Relaxed structures from a DFT study of interstitial F in amorphous InGaZnO4

They can include metastable forms and reference structures, such as a clean host or a free molecule. Learned potentials proposed many of the starting structures, and made any amorphous part.

A periodic cell (24 Ga, 24 In, 96 O and 24 Zn atoms), relaxed in r2SCAN:
168
Lattice="12.9211 0 0 0 12.9211 0 0 0 12.9211" pbc="T T T"
O 3.65 12.333 0.076
O 8.398 3.717 0.157
Ga 8.915 6.872 0.177
O 8.501 8.672 0.224
Ga 9.934 0.096 0.419
In 3.725 4.669 0.425
O 3.036 6.708 0.382
Zn 11.605 5.112 0.661
O 1.318 11.202 0.922
O 5.867 4.707 1.016
O 5.896 7.775 1.037
O 11.451 9.79 0.978
O 6.442 1.52 1.065
Ga 4.055 8.23 1.065
In 12.291 7.952 1.244
O 3.51 2.488 1.299
O 9.565 1.578 1.439
O 0.579 2.525 1.429
In 6.947 9.684 1.375
Ga 7.94 2.487 1.484
Ga 12.506 11.192 1.453
O 11.467 12.739 1.476
O 0.069 6.039 1.604
O 8.311 6.254 1.821
In 11.501 2.407 1.931
Ga 6.478 6.215 1.858
O 4.454 9.887 2
In 3.105 11.507 1.996
Zn 4.938 1.5 2.336
Ga 2.029 3.161 2.304
O 2.852 4.824 2.36
Zn 1.791 6.62 2.393
O 10.985 4.368 2.483
O 0.95 8.555 2.52
O 3.68 7.444 2.789
O 7.522 10.546 3.047
O 3.778 0.131 3.138
Zn 9.523 5.465 3.086
O 8.135 2.999 3.212
O 12.465 11.011 3.319
Zn 12.299 5.531 3.644
O 10.858 6.956 3.577
O 4.979 2.836 3.717
O 6.061 5.921 3.678
O 11.495 1.683 3.913
Zn 3.899 5.855 3.896
Ga 0.758 9.761 3.867
O 2.424 10.666 3.931
In 11.166 12.514 3.863
O 9.093 0.093 3.977
In 3.898 9.143 3.983
O 1.907 2.699 4.066
Zn 9.496 2.022 4.21
In 6.661 3.849 4.32
O 1.158 6.087 4.259
O 8.29 8.075 4.579
Ga 7.322 9.635 4.558
O 8.483 5.214 4.808
Ga 3.558 2.997 4.873
Ga 7.274 6.617 4.984
Ga 10.161 7.84 4.994
In 2.893 12.712 4.998
O 0.863 0.182 5.114
O 5.564 9.504 5.167
Ga 7.841 12.604 5.203
In 0.194 2.367 5.269
O 12.017 4.268 5.315
O 6.085 0.069 5.439
O 3.846 4.728 5.437
Ga 1.555 7.284 5.529
O 3.332 7.766 5.467
O 0.587 8.864 5.49
O 10.652 9.448 5.681
O 7.789 10.801 5.896
O 11.188 12.189 5.909
O 3.596 1.566 6.04
O 9.44 2.656 6.019
O 6.346 3.428 6.281
In 10.066 4.595 6.27
O 6.35 6.749 6.509
O 10.421 6.721 6.499
In 5.515 11.184 6.632
O 3.457 11.553 6.633
Ga 12.814 12.605 6.628
Zn 4.799 7.934 6.786
In 9.686 11.061 6.813
O 8.61 0.003 6.91
In 5.703 1.572 6.947
O 1.564 3.555 6.932
Zn 0.054 4.92 6.9
In 12.214 9.221 7.088
O 12.839 1.438 7.175
O 1.203 6.468 7.194
Zn 6.606 5.021 7.34
In 2.986 5.11 7.272
Ga 9.041 1.686 7.484
O 0.344 11.105 7.601
Zn 2.403 1.965 7.715
O 8.608 5.091 7.883
Ga 9.313 6.821 8.03
O 8.552 8.437 8.02
O 5.389 9.539 7.979
O 11.49 4.308 8.054
O 3.806 6.848 8.076
Zn 2.219 11.123 8.095
O 5.781 12.603 8.193
O 10.766 10.269 8.341
O 4.364 2.044 8.495
O 7.475 2.024 8.459
Zn 12.062 2.458 8.585
O 10.289 1.7 8.801
Zn 1.787 7.702 8.751
O 2.17 0.38 8.899
Zn 6.901 8.754 8.857
O 2.664 9.408 8.886
O 12.84 8.515 9.006
O 6.022 4.895 9.14
Zn 7.372 0.145 9.227
O 3.122 4.381 9.262
Zn 7.868 3.789 9.448
In 4.235 0.175 9.545
O 10.322 6.695 9.581
Ga 4.326 9.544 9.566
Zn 9.489 9.463 9.569
Ga 10.931 4.941 9.701
O 8.945 12.077 9.744
In 12.329 10.59 9.771
In 4.865 3.336 10.043
In 4.468 6.264 9.955
O 11.96 12.698 9.964
Ga 10.243 0.385 10.073
O 0.37 2.511 10.095
Ga 0.776 0.472 10.203
O 5.35 8.152 10.307
In 1.409 4.499 10.409
O 2.292 6.678 10.446
O 7.797 9.53 10.405
O 1.178 11.384 10.417
O 9.595 3.952 10.456
O 4.104 11.174 10.462
O 12.478 5.43 10.62
In 11.863 7.527 10.799
O 10.92 9.458 10.961
O 6.776 3.134 11.106
O 6.522 12.788 11.059
O 4.38 1.571 11.192
Zn 7.851 11.277 11.34
O 4.838 4.94 11.563
O 9.935 1.166 11.743
Zn 6.856 8.339 11.706
O 7.557 6.329 11.928
O 1.075 0.767 12.005
Ga 9.762 3.018 12.016
Ga 2.09 7.609 12.012
In 2.312 10.93 11.987
Zn 6.294 1.48 12.066
Zn 5.219 11.676 12.075
O 2.12 3.656 12.177
Ga 6.781 4.655 12.248
O 0.364 8.111 12.216
Zn 0.275 2.584 12.292
O 3.176 9.09 12.432
O 6.322 10.239 12.478
In 2.885 1.448 12.6
Zn 9.989 9.837 12.672
O 11.435 3.341 12.773
O 10.741 6.758 12.831
O 9.059 11.537 12.869

A periodic cell (1 F, 24 Ga, 24 In, 96 O and 24 Zn atoms, charge -1), relaxed in r2SCAN:
169
Lattice="12.9211 0 0 0 12.9211 0 0 0 12.9211" pbc="T T T"
O 3.592 12.343 0.072
O 8.38 3.67 0.163
Ga 8.937 6.898 0.165
O 8.618 8.72 0.247
O 8.882 11.51 0.154
Ga 10.083 12.918 0.322
In 3.728 4.696 0.407
O 3.004 6.737 0.394
Zn 11.608 5.091 0.658
O 5.885 7.765 0.87
O 1.249 11.193 0.901
O 5.863 4.711 1.001
Ga 4.095 8.269 1.038
O 6.428 1.466 1.057
O 11.374 9.741 1.097
O 9.595 1.525 1.327
O 3.501 2.478 1.278
In 12.291 7.935 1.261
In 7.53 10.188 1.29
O 0.563 2.515 1.417
Ga 12.437 11.189 1.439
Ga 7.963 2.389 1.462
O 0.072 6.023 1.61
O 11.444 12.751 1.663
Ga 6.462 6.271 1.787
O 8.308 6.273 1.799
In 11.478 2.371 1.93
O 4.285 9.889 2.002
In 3.007 11.515 2.004
Zn 4.91 1.474 2.318
Ga 2.022 3.152 2.278
O 2.85 4.812 2.335
Zn 1.823 6.626 2.372
O 10.982 4.351 2.474
O 0.977 8.535 2.526
O 3.76 7.406 2.777
Zn 9.527 5.472 3.046
O 3.724 0.132 3.135
O 8.136 2.919 3.189
O 7.467 10.709 3.183
O 12.46 10.976 3.331
Zn 12.312 5.525 3.631
O 6.082 5.903 3.617
O 10.861 6.955 3.578
O 4.972 2.821 3.689
O 11.493 1.706 3.936
Zn 3.93 5.821 3.859
Ga 0.743 9.739 3.876
In 11.198 12.517 3.882
O 9.106 0.08 3.992
O 1.903 2.708 4.047
In 3.871 9.131 3.956
O 2.39 10.669 3.981
Zn 9.496 1.999 4.23
O 1.177 6.075 4.244
In 6.669 3.833 4.258
O 8.277 8.078 4.529
Ga 7.284 9.616 4.578
O 8.49 5.194 4.766
Ga 3.557 2.987 4.853
Ga 7.277 6.597 4.927
Ga 10.152 7.85 4.984
In 2.878 12.683 5.013
O 0.849 0.184 5.122
O 5.534 9.476 5.179
Ga 7.813 12.545 5.154
In 0.196 2.375 5.253
O 12.024 4.288 5.314
O 6.063 0.028 5.427
O 3.861 4.719 5.416
Ga 1.546 7.272 5.523
O 3.306 7.796 5.478
O 0.528 8.818 5.484
O 10.618 9.453 5.699
O 7.764 10.767 5.938
O 11.178 12.21 5.935
O 3.595 1.558 6.022
O 9.443 2.664 6.018
O 6.362 3.401 6.228
In 10.069 4.6 6.251
O 6.343 6.716 6.449
O 10.364 6.727 6.49
In 5.514 11.158 6.662
O 3.46 11.561 6.672
Ga 12.805 12.623 6.654
Zn 4.819 7.939 6.765
In 9.67 11.083 6.825
O 8.572 0.006 6.885
In 5.704 1.553 6.92
O 1.587 3.564 6.912
Zn 0.065 4.904 6.912
In 12.197 9.239 7.102
O 12.848 1.468 7.161
O 1.213 6.456 7.196
Zn 6.597 4.993 7.3
In 3.006 5.122 7.252
Ga 9.01 1.686 7.464
O 0.34 11.094 7.571
Zn 2.414 1.971 7.698
O 8.595 5.06 7.869
O 11.483 4.308 8.045
Ga 9.277 6.794 8.036
O 5.393 9.522 8.018
O 3.829 6.855 8.065
O 8.469 8.386 8.089
Zn 2.196 11.118 8.114
O 5.794 12.6 8.195
O 7.45 2.024 8.448
O 10.72 10.256 8.357
O 4.375 2.046 8.475
Zn 12.027 2.444 8.572
Zn 1.768 7.706 8.747
O 10.235 1.733 8.798
O 2.186 0.388 8.883
O 2.647 9.406 8.902
O 12.832 8.522 9.006
Zn 6.85 8.698 9.001
O 6.02 4.899 9.109
Zn 7.381 0.156 9.233
O 3.128 4.387 9.245
Zn 7.872 3.786 9.44
In 4.245 0.175 9.535
O 10.323 6.674 9.56
Zn 9.434 9.399 9.576
Ga 4.301 9.547 9.589
O 11.998 12.776 9.648
Ga 10.923 4.921 9.701
In 12.256 10.636 9.812
O 8.954 12.075 9.774
In 4.464 6.269 9.949
Ga 10.284 0.379 10.044
In 4.872 3.343 10.024
O 0.364 2.537 10.065
Ga 0.771 0.488 10.154
In 1.412 4.497 10.389
O 2.277 6.678 10.441
O 5.323 8.162 10.362
O 1.139 11.398 10.393
O 9.585 3.949 10.471
O 7.776 9.502 10.517
O 4.096 11.185 10.471
O 12.477 5.417 10.608
In 11.88 7.5 10.779
O 10.901 9.386 10.91
O 6.771 3.137 11.096
O 6.504 12.78 11.054
O 4.376 1.579 11.177
Zn 7.836 11.288 11.326
O 4.837 4.946 11.545
O 9.911 1.143 11.693
O 7.589 6.319 11.933
Zn 6.735 8.373 11.922
O 1.057 0.785 11.958
Ga 9.748 2.98 12.021
Ga 2.081 7.627 12.005
In 2.261 10.938 11.978
Zn 6.284 1.482 12.055
Zn 5.184 11.679 12.109
O 2.115 3.665 12.166
O 0.35 8.124 12.219
F 11.353 11.829 12.165
Zn 0.263 2.591 12.275
Ga 6.811 4.648 12.261
O 3.174 9.107 12.367
In 2.868 1.456 12.571
Zn 10.111 9.91 12.589
O 6.314 10.299 12.612
O 11.427 3.327 12.759
O 10.76 6.737 12.822

A periodic cell (1 F, 24 Ga, 24 In, 96 O and 24 Zn atoms, charge -1), relaxed in HSE06:
169
Lattice="12.9211 0 0 0 12.9211 0 0 0 12.9211" pbc="T T T"
O 3.589 12.334 0.069
O 8.371 3.645 0.156
Ga 8.938 6.905 0.165
O 8.627 8.724 0.25
O 8.901 11.513 0.153
Ga 10.097 0.001 0.322
In 3.713 4.71 0.391
O 3 6.746 0.398
Zn 11.59 5.109 0.677
O 5.865 7.751 0.868
O 1.26 11.207 0.911
O 5.843 4.72 0.976
O 6.435 1.466 1.056
Ga 4.085 8.262 1.056
O 11.406 9.738 1.079
In 12.33 7.947 1.213
O 9.612 1.526 1.336
O 3.486 2.464 1.273
In 7.573 10.207 1.284
O 0.551 2.526 1.433
Ga 12.451 11.186 1.45
Ga 7.973 2.374 1.466
O 0.056 6.044 1.623
O 11.442 12.731 1.66
Ga 6.461 6.264 1.771
O 8.301 6.27 1.79
In 11.474 2.399 1.938
O 4.263 9.877 2.013
In 3.015 11.51 2.007
Zn 4.909 1.486 2.321
Ga 2.024 3.145 2.277
O 2.844 4.807 2.314
Zn 1.811 6.632 2.392
O 10.967 4.357 2.477
O 0.967 8.547 2.52
O 3.747 7.406 2.799
O 3.739 0.117 3.134
Zn 9.512 5.483 3.059
O 8.125 2.902 3.192
O 7.498 10.687 3.172
O 12.46 10.983 3.334
Zn 12.296 5.548 3.647
O 6.085 5.881 3.601
O 10.827 6.933 3.625
O 4.962 2.845 3.687
Zn 3.945 5.78 3.822
O 11.497 1.698 3.924
Ga 0.743 9.745 3.873
In 11.179 12.518 3.851
O 9.105 0.081 4
O 1.904 2.718 4.048
In 3.866 9.137 3.965
O 2.389 10.671 3.973
Zn 9.5 1.998 4.238
In 6.674 3.816 4.264
O 1.167 6.094 4.253
O 8.257 8.07 4.552
Ga 7.285 9.621 4.575
O 8.467 5.179 4.775
Ga 3.555 2.993 4.863
Ga 7.259 6.584 4.92
Ga 10.124 7.826 5.021
In 2.891 12.694 5.003
O 0.883 0.206 5.133
In 0.195 2.376 5.244
O 5.535 9.512 5.162
Ga 7.833 12.544 5.177
O 12.012 4.276 5.317
O 3.828 4.728 5.419
O 6.091 0.033 5.458
Ga 1.548 7.287 5.527
O 3.287 7.856 5.504
O 0.524 8.829 5.482
O 10.615 9.413 5.736
O 7.784 10.765 5.932
O 11.202 12.152 5.884
O 3.613 1.563 6.021
O 9.428 2.662 6.027
O 6.335 3.398 6.222
In 10.059 4.586 6.264
O 6.324 6.706 6.434
O 10.327 6.692 6.506
O 3.475 11.57 6.642
Ga 12.8 12.627 6.623
In 5.516 11.162 6.659
Zn 4.808 7.933 6.771
In 9.693 11.069 6.803
In 5.711 1.554 6.931
O 1.583 3.547 6.915
Zn 0.059 4.893 6.906
O 8.619 12.91 6.888
O 12.768 1.467 7.116
In 12.214 9.268 7.1
O 1.212 6.45 7.186
Zn 6.588 4.99 7.3
In 2.984 5.118 7.253
Ga 9.027 1.671 7.472
O 0.344 11.115 7.561
Zn 2.452 1.979 7.709
O 8.581 5.045 7.886
O 11.476 4.305 8.047
O 5.398 9.528 8.01
O 3.82 6.835 8.065
Ga 9.268 6.772 8.058
O 8.473 8.364 8.123
Zn 2.207 11.107 8.063
O 5.784 12.594 8.199
O 7.458 2.009 8.434
O 10.726 10.278 8.356
O 4.394 2.04 8.486
Zn 12.03 2.436 8.569
Zn 1.777 7.704 8.744
O 10.233 1.732 8.815
O 2.195 0.392 8.893
O 2.655 9.411 8.877
O 12.836 8.535 8.988
Zn 6.852 8.718 9.013
O 5.995 4.899 9.105
Zn 7.374 0.151 9.237
O 3.106 4.367 9.232
Zn 7.878 3.772 9.441
In 4.249 0.176 9.543
O 10.334 6.663 9.565
Zn 9.44 9.401 9.576
Ga 4.3 9.553 9.574
Ga 10.934 4.915 9.705
O 12.003 12.781 9.659
In 12.258 10.647 9.807
O 8.952 12.096 9.797
In 4.468 6.272 9.94
In 4.86 3.353 10.023
Ga 10.291 0.383 10.058
O 0.369 2.536 10.06
Ga 0.778 0.486 10.16
In 1.414 4.482 10.39
O 2.297 6.68 10.436
O 5.311 8.167 10.352
O 1.123 11.397 10.425
O 9.599 3.948 10.479
O 7.778 9.517 10.525
O 4.095 11.186 10.46
O 12.499 5.427 10.576
In 11.895 7.503 10.746
O 10.92 9.384 10.897
O 6.757 3.151 11.087
O 6.49 12.783 11.06
O 4.369 1.587 11.171
Zn 7.837 11.303 11.335
O 4.812 4.949 11.53
O 9.924 1.152 11.705
O 7.59 6.315 11.944
Zn 6.727 8.392 11.933
O 1.076 0.803 11.955
Ga 9.759 2.985 12.028
Ga 2.098 7.627 11.994
In 2.257 10.939 11.99
Zn 6.282 1.493 12.051
Zn 5.18 11.661 12.101
O 2.11 3.674 12.169
O 0.36 8.1 12.187
F 11.351 11.837 12.154
Zn 0.272 2.595 12.294
Ga 6.81 4.648 12.258
O 3.16 9.115 12.375
In 2.881 1.446 12.569
Zn 10.131 9.906 12.584
O 6.326 10.308 12.64
O 11.431 3.34 12.767
O 10.756 6.743 12.82

A periodic cell (24 Ga, 24 In, 96 O and 24 Zn atoms), relaxed in HSE06:
168
Lattice="12.9211 0 0 0 12.9211 0 0 0 12.9211" pbc="T T T"
O 8.385 3.694 0.15
O 3.647 12.324 0.075
Ga 8.917 6.868 0.167
O 8.513 8.666 0.209
Ga 9.951 0.099 0.419
In 3.709 4.681 0.411
O 3.052 6.72 0.386
Zn 11.589 5.13 0.684
O 1.325 11.218 0.927
O 5.847 4.725 0.992
O 11.485 9.787 0.951
O 6.444 1.523 1.068
O 5.894 7.785 1.082
Ga 4.052 8.234 1.091
In 12.335 7.965 1.193
O 3.495 2.48 1.292
O 9.58 1.58 1.439
O 0.566 2.538 1.448
In 6.979 9.659 1.367
Ga 7.948 2.473 1.486
Ga 12.516 11.19 1.457
O 11.464 12.722 1.486
O 0.056 6.064 1.615
O 8.31 6.245 1.806
In 11.495 2.437 1.942
Ga 6.481 6.208 1.852
O 4.421 9.885 2.015
In 3.103 11.506 2.001
Zn 4.933 1.513 2.341
Ga 2.031 3.155 2.304
O 2.843 4.821 2.339
Zn 1.779 6.63 2.418
O 10.974 4.376 2.49
O 0.944 8.571 2.512
O 3.669 7.445 2.817
O 7.552 10.51 3.028
O 3.783 0.122 3.138
Zn 9.508 5.476 3.099
O 8.128 2.985 3.213
O 12.461 11.013 3.316
O 10.823 6.934 3.626
O 4.968 2.862 3.714
Zn 12.283 5.555 3.663
O 6.067 5.894 3.667
In 11.152 12.518 3.825
O 11.498 1.677 3.902
Zn 3.916 5.81 3.853
Ga 0.755 9.768 3.863
O 2.417 10.67 3.928
O 9.093 0.093 3.978
In 3.89 9.155 3.993
O 1.908 2.711 4.069
Zn 9.499 2.019 4.218
In 6.667 3.83 4.325
O 1.147 6.108 4.272
O 8.268 8.066 4.604
Ga 7.323 9.638 4.553
O 8.461 5.197 4.82
Ga 3.556 3.006 4.884
Ga 7.258 6.602 4.982
Ga 10.132 7.816 5.034
In 2.902 12.728 4.99
O 0.892 0.204 5.122
O 5.564 9.549 5.145
Ga 7.861 12.601 5.218
In 0.192 2.369 5.259
O 12.006 4.255 5.319
O 3.81 4.741 5.439
O 6.113 0.073 5.469
Ga 1.557 7.301 5.536
O 3.308 7.84 5.501
O 0.574 8.872 5.485
O 10.647 9.407 5.722
O 7.814 10.799 5.884
O 11.214 12.134 5.852
O 3.612 1.573 6.04
O 9.422 2.654 6.027
O 6.315 3.424 6.274
In 10.057 4.577 6.283
O 6.329 6.738 6.498
O 10.384 6.681 6.516
In 5.515 11.192 6.628
O 3.471 11.568 6.607
Ga 12.808 12.611 6.598
Zn 4.785 7.926 6.796
In 9.711 11.053 6.788
O 1.559 3.541 6.939
Zn 0.047 4.911 6.896
O 8.658 12.91 6.904
In 5.708 1.571 6.958
O 12.764 1.439 7.13
In 12.23 9.256 7.088
O 1.202 6.463 7.187
Zn 6.595 5.014 7.341
In 2.963 5.107 7.273
Ga 9.054 1.67 7.491
O 0.347 11.127 7.59
Zn 2.437 1.974 7.729
O 8.594 5.069 7.901
O 5.392 9.546 7.967
Zn 2.227 11.107 8.042
O 11.483 4.304 8.056
O 3.798 6.827 8.079
Ga 9.306 6.79 8.053
O 8.558 8.407 8.051
O 5.769 12.597 8.199
O 10.77 10.297 8.339
O 7.48 2.01 8.445
O 4.382 2.036 8.505
Zn 12.066 2.452 8.577
O 10.284 1.708 8.817
Zn 1.796 7.7 8.752
O 2.176 0.385 8.913
Zn 6.905 8.777 8.854
O 2.672 9.413 8.865
O 12.844 8.533 8.99
O 6 4.893 9.138
Zn 7.358 0.146 9.239
O 3.103 4.36 9.251
Zn 7.876 3.774 9.452
In 4.233 0.174 9.552
O 10.334 6.681 9.587
Zn 9.499 9.452 9.561
Ga 4.327 9.551 9.551
Ga 10.943 4.932 9.707
In 12.328 10.601 9.769
O 8.942 12.109 9.764
In 4.474 6.265 9.947
In 4.854 3.343 10.041
O 11.965 12.703 9.963
Ga 10.252 0.394 10.082
O 0.373 2.51 10.089
Ga 0.779 0.471 10.213
O 5.345 8.155 10.29
In 1.412 4.481 10.408
O 2.316 6.679 10.445
O 7.802 9.557 10.396
O 9.609 3.95 10.469
O 4.101 11.173 10.452
O 1.155 11.384 10.458
O 12.503 5.438 10.586
In 11.881 7.527 10.768
O 10.938 9.447 10.944
O 6.76 3.145 11.098
O 6.51 12.788 11.074
O 4.37 1.576 11.186
Zn 7.861 11.297 11.349
O 4.818 4.94 11.55
Zn 6.866 8.359 11.686
O 9.961 1.172 11.755
O 7.548 6.33 11.933
O 1.089 0.789 12.006
Ga 9.773 3.02 12.028
Ga 2.117 7.607 12.005
In 2.312 10.928 11.998
Zn 6.287 1.49 12.066
Zn 5.216 11.653 12.07
O 2.115 3.668 12.18
Ga 6.772 4.657 12.243
O 0.382 8.084 12.183
Zn 0.284 2.592 12.314
O 3.169 9.096 12.444
O 6.329 10.229 12.495
In 2.898 1.436 12.598
Zn 10.008 9.835 12.666
O 11.438 3.355 12.786
O 10.74 6.76 12.823
O 9.088 11.539 12.861
